Relaxed surfaces of LiNb2O5 (P1)

Miller indices refer to the conventional cell with roughly a = 5.1 Å, b = 5.9 Å, c = 7.2 Å, alpha = 70.7°, beta = 89.6°, gamma = 65.5°. A slab's termination, or an adsorbate's site, needn't be the most stable one. Unless it was free, the lattice is the bulk crystal's, which may come from another functional.

A (10-1) slab (6 Li, 12 Nb and 30 O atoms), relaxed in r2SCAN with the first 16 atoms held:
48
Lattice="5.8701 0 0 -1.3621 7.6715 0 0 0 26.4332" pbc="T T F"
Li 3.79 4.595 11.5
O 1.783 7.123 11.675
O 4.692 6.313 11.915
Nb 0.793 5.564 12.222
O -0.323 3.7 12.324
Nb 5.099 0.117 12.525
O 2.297 4.264 12.636
Li 2.126 2.231 12.743
O 0.515 1.188 13.222
O 3.867 1.702 13.369
Nb 5.1 2.887 14.065
O 0.325 5.773 14.095
O 3.101 6.883 14.278
Nb 2.19 5.158 14.395
O 1.126 3.343 14.933
O 3.983 4.112 14.854
O -0.119 4.828 7.476
Li 1.862 2.426 7.573
O 2.639 4.169 7.703
Nb 4.636 3.387 8.179
O 3.426 1.656 8.285
O 0.246 1.994 8.366
Nb 1.459 5.337 8.565
Li 5.774 0.027 8.787
O 2.761 6.679 8.907
O 0.312 7.093 9.107
Nb 2.968 0.596 9.795
O 4.193 3.847 9.966
Nb 0.058 2.821 10.275
O 1.12 4.61 10.286
O 1.87 1.811 10.692
O 4.877 1.097 10.754
Li -0.339 7.234 15.077
O 2.294 0.946 15.815
O 5.28 1.648 15.761
Nb 3.961 0.229 16.172
O 1.817 5.974 16.438
O 4.536 6.593 16.622
Nb 1.135 2.396 16.795
Li 4.289 4.203 16.824
O 2.588 3.47 17.441
O 0.127 3.85 17.604
O 4.184 0.408 17.967
Nb 1.604 5.125 18.115
O 0.859 1.109 18.181
Nb 4.555 7.021 18.369
O 3.2 5.7 19.002
O 0.296 6.162 19.047

A (10-1) slab (6 Li, 12 Nb and 30 O atoms), relaxed in r2SCAN with the first 19 atoms held:
48
Lattice="5.8701 0 0 -1.3621 7.6715 0 0 0 26.9353" pbc="T T F"
Li 3.79 4.595 11.325
O 1.783 7.123 11.5
O 4.692 6.313 11.74
Nb 0.793 5.564 12.047
O -0.323 3.7 12.149
Nb 5.099 0.117 12.35
O 2.297 4.264 12.461
Li 2.126 2.231 12.568
O 0.515 1.188 13.047
O 3.867 1.702 13.194
Nb 5.1 2.887 13.89
O 0.325 5.773 13.92
O 3.101 6.883 14.103
Nb 2.19 5.158 14.22
O 3.983 4.112 14.679
O 1.126 3.343 14.758
Li 0.046 6.817 15.435
O 5.272 1.674 15.61
O 2.311 0.864 15.85
O -0.022 4.818 7.339
O 2.834 4.435 7.543
Nb 4.667 3.456 7.975
O 3.399 1.752 8.108
O 0.078 1.939 8.356
Nb 1.565 5.419 8.401
Li 4.486 7.656 8.451
O 2.831 6.786 8.848
O 0.384 7.142 8.828
Nb 2.996 0.699 9.536
O 4.25 3.782 9.796
Nb 0.131 2.797 10.101
O 1.161 4.605 10.074
O 1.894 1.865 10.574
O 4.85 1.162 10.658
Nb 4.26 0.152 16.094
O 1.707 5.968 16.241
Nb 1.335 2.336 16.502
O 4.386 6.401 16.483
Li 4.322 4.302 16.686
O 2.635 3.427 17.191
O 0.177 3.814 17.505
Nb 1.423 5.183 17.926
O 3.842 0.452 18.021
O 0.763 1.141 18.107
Nb 4.205 7.186 18.226
O 0.242 6.328 18.805
Li 2.294 0.448 18.913
O 3.057 5.595 18.851

A (120) slab (8 Li, 16 Nb and 40 O atoms), relaxed in r2SCAN with the first 26 atoms held:
64
Lattice="7.2292 0 0 -1.8564 9.3002 0 0 0 25.4566" pbc="T T F"
O 3.588 0.55 10.719
Nb 3.227 2.478 10.954
O 2.516 4.572 11.033
Li 0.082 8.674 10.981
Nb 0.766 5.45 11.272
Nb -0.447 2.523 11.359
O 4.893 3.374 11.443
Nb 4.347 5.543 11.692
Li 3.119 9.022 11.727
O 3.285 7.168 11.753
O -1.07 5.995 12.163
O 6.332 1.023 12.364
O 0.388 3.594 12.561
O -0.099 8.636 12.896
O 2.768 1.98 12.969
O 1.241 6.2 13.213
O 3.627 4.883 13.472
Li 1.978 3.706 13.734
Nb 3.266 6.811 13.707
O 2.555 8.905 13.785
Nb 2.661 0.483 14.025
Nb -0.409 6.856 14.112
O 4.932 7.706 14.196
Nb 6.242 0.576 14.445
O 5.18 2.201 14.506
Li 5.014 4.054 14.48
O 0.724 2.706 7.523
O 5.178 9.281 7.476
O 1.829 5.823 7.871
O -0.68 6.986 7.885
Li 0.361 4.454 8.105
O 2.548 0.242 8.205
Nb 1.165 7.402 8.396
Nb 0.756 1.225 8.457
O 2.969 8.318 8.594
Nb 4.92 7.64 8.74
O 3.345 2.842 8.933
Li 3.149 4.752 8.879
Nb 4.29 1.158 9.004
O 6.097 1.668 9.411
O 4.453 6.01 9.585
O -1.563 8.621 10.015
O -0.092 4.362 10.085
O 0.9 7.082 10.238
O 1.231 1.918 10.43
O 0.869 0.958 14.883
O -0.918 5.333 15.15
O 0.43 7.864 15.333
O 1.566 3.589 15.451
O 2.834 6.22 15.715
O 3.127 1.156 15.985
Li 2.144 7.944 16.31
Nb 5.065 1.774 16.367
O 3.705 9.13 16.352
O 4.395 3.929 16.511
Nb 2.463 4.567 16.653
Nb 1.192 1.741 16.825
Nb 6.231 4.88 17.05
O 6.57 2.792 17.274
Li 5.108 8.119 17.397
O 0.809 5.307 17.48
O 0.883 0.298 17.766
O 2.207 2.985 17.86
O 5.359 6.176 17.858

A (111) slab (6 Li, 12 Nb and 30 O atoms), relaxed in r2SCAN with the first 16 atoms held:
48
Lattice="5.9872 0 0 -1.3822 7.5397 0 0 0 26.2195" pbc="T T F"
Li 2.282 5.5 11.49
O 3.81 1.68 11.564
O 0.652 2.338 11.638
Nb 5.075 3.228 12.113
O -0.259 5.107 12.137
O 3.137 4.128 12.533
Nb 1.952 0.956 12.607
O 1.708 6.843 12.918
O -1.087 7.538 12.943
O 5.003 3.014 13.912
Nb 0.102 6.286 13.925
Li 3.298 7.303 13.86
O 2.367 1.999 14.172
Nb 2.991 4.008 14.369
O 1.296 4.669 14.617
O 4.163 5.552 14.729
O 3.048 4.421 7.609
O 0.059 3.849 7.651
Li 3.946 7.107 7.737
Nb 1.39 5.127 8.193
O 2.067 6.962 8.201
Nb 4.334 3.159 8.518
O -0.524 6.239 8.52
O 5.294 1.377 8.58
O 2.652 2.072 8.722
Li 0.981 1.822 9.542
Nb 3.736 0.813 9.726
O 1.289 4.928 9.977
O 4.609 4.087 10.147
Nb -0.699 6.111 10.339
O 3.606 6.79 10.543
O 1.875 0.115 10.643
Li -0.122 3.575 15.526
O 4.268 0.045 15.833
Nb 2.679 0.965 15.888
O 0.039 6.958 15.899
O 3.46 2.962 16.141
O 0.666 2.133 16.41
Nb 4.331 6.199 16.762
O -0.688 4.671 17.224
O 2.877 5.188 17.688
O 2.647 1.311 17.892
Nb 3.446 3.31 18.028
Nb 0.642 1.775 18.164
Li 1.017 4.957 18.174
O -1.286 7.478 18.186
O 4.972 2.591 18.888
O 1.733 3.298 18.964

A (111) slab (6 Li, 12 Nb and 30 O atoms), relaxed in r2SCAN with the first 16 atoms held:
48
Lattice="5.9872 0 0 -1.3822 7.5397 0 0 0 26.2195" pbc="T T F"
Li 2.282 5.5 11.49
O 3.81 1.68 11.564
O 0.652 2.338 11.638
Nb 5.075 3.228 12.113
O -0.259 5.107 12.137
O 3.137 4.128 12.533
Nb 1.952 0.956 12.607
O 1.708 6.843 12.918
O -1.087 7.538 12.943
O 5.003 3.014 13.912
Nb 0.102 6.286 13.925
Li 3.298 7.303 13.86
O 2.367 1.999 14.172
Nb 2.991 4.008 14.369
O 1.296 4.669 14.617
O 4.163 5.552 14.729
O 0.051 3.851 7.646
O 3.042 4.421 7.606
Li 3.947 7.111 7.744
Nb 1.383 5.13 8.194
O 2.065 6.962 8.204
Nb 4.331 3.166 8.515
O -0.526 6.238 8.523
O 5.289 1.383 8.588
O 2.651 2.074 8.727
Li 0.979 1.828 9.556
Nb 3.732 0.813 9.731
O 1.289 4.923 9.976
O 4.605 4.089 10.144
Nb -0.701 6.112 10.345
O 3.603 6.791 10.541
O 1.876 0.113 10.639
Li -0.147 3.589 15.539
O 4.257 0.053 15.835
Nb 2.642 0.97 15.892
O 0.016 6.925 15.879
O 3.466 2.956 16.123
O 0.688 2.147 16.4
Nb 4.25 6.268 16.785
O -0.787 4.678 17.265
O 2.809 5.24 17.62
O 2.664 1.32 17.886
Nb 3.484 3.354 17.996
Li 0.964 4.972 18.129
Nb 0.675 1.818 18.17
O -1.293 7.499 18.182
O 4.982 2.592 18.875
O 1.751 3.344 18.938

A (001) slab (4 Li, 8 Nb and 20 O atoms), relaxed in r2SCAN with the first 11 atoms held:
32
Lattice="5.1334 0 0 2.4314 5.3428 0 0 0 27.8948" pbc="T T F"
O 3.708 2 11.515
O 2.229 4.422 12.138
O 1.182 1.702 12.964
Nb 2.959 3.039 13.145
O 4.514 3.745 13.756
O 3.812 1.298 14.138
O 1.936 3.253 14.838
Nb 5.392 1.933 14.85
Li 5.25 5.181 14.902
O 0.958 0.388 15.552
O 4.536 2.814 16.393
O 6.798 4.21 7.39
O 1.659 0.741 8.121
Li 5.649 2.668 8.115
Nb 2.949 4.597 8.52
O 3.697 2.866 8.709
O 4.461 0.225 9.767
Nb 2.691 1.402 9.809
O 6.196 2.535 10.066
O 4.264 5.041 10.505
Li 5.822 4.104 10.991
Nb 0.533 0.966 11.311
Nb 2.715 4.033 16.636
O 6.127 4.991 16.737
O 1.98 2.355 17.415
Li 3.558 1.398 17.467
Nb 5.726 3.546 18.131
O 3.818 4.606 18.247
O 4.878 1.812 18.926
Nb 0.31 0.171 19.631
O 6.317 4.352 19.735
O 1.193 0.375 21.072

A (112) slab (8 Li, 16 Nb and 40 O atoms), relaxed in r2SCAN with the first 28 atoms held:
64
Lattice="5.9872 0 0 0.9344 10.423 0 0 0 25.9948" pbc="T T F"
O 6.098 3.34 10.798
O 5.378 0.623 11.108
O 2.94 3.916 11.125
Nb 1.608 7.868 11.327
O 2.583 1.252 11.405
Nb 4.24 2.265 11.473
O 5.901 8.379 11.815
Nb 4.707 10.137 11.815
Nb 1.377 4.547 11.911
Li 0.981 0.675 12.155
Li 4.571 6.882 12.233
O 2.781 9.147 12.266
O 5.426 5.209 12.652
O 2.029 6.265 12.673
O 4.656 2.608 13.322
O 1.305 3.643 13.482
O 4.716 10.272 13.764
O 0.623 0.425 14.091
O 3.996 7.555 14.074
Nb 5.279 4.377 14.293
O 1.201 8.184 14.37
Nb 2.858 9.196 14.439
O 3.585 4.888 14.78
Nb 2.39 6.646 14.781
Nb 5.047 1.056 14.877
Li 5.586 7.607 15.121
Li 2.254 3.39 15.199
O 6.451 5.655 15.232
O 4.612 0.407 7.4
O 3.123 9.47 7.622
O 2.152 6.685 7.854
Li 1.245 10.015 8.095
O 5.22 4.454 8.193
O 5.134 7.182 8.163
Nb 3.201 0.517 8.44
O 1.346 1.487 8.382
O 1.576 4.167 8.627
Nb 0.565 5.909 8.56
Nb 3.439 7.875 8.758
Nb 6.161 2.868 8.935
Li 3.411 4.088 9.101
O 4.201 2.228 9.288
O 1.615 8.641 9.642
O 4.353 9.595 9.791
O 0.769 6.081 10.412
O 3.451 7.087 10.452
O 3.291 1.897 15.708
O 5.886 2.84 15.693
O 3.183 9.935 16.2
O 5.077 0.171 16.447
O 2.368 6.497 16.737
O 5.147 7.341 17.152
Nb 6.444 5.781 17.26
Nb 3.122 1.043 17.435
Nb 3.306 8.31 17.357
Nb 6.05 3.156 17.63
Li 6.16 9.186 17.917
O 1.467 1.742 17.969
O 1.59 4.36 18.069
O 4.325 2.301 18.255
O 5.154 4.783 18.38
O 1.845 8.418 18.357
O 4.356 9.803 18.359
Li 3.399 4.079 18.563
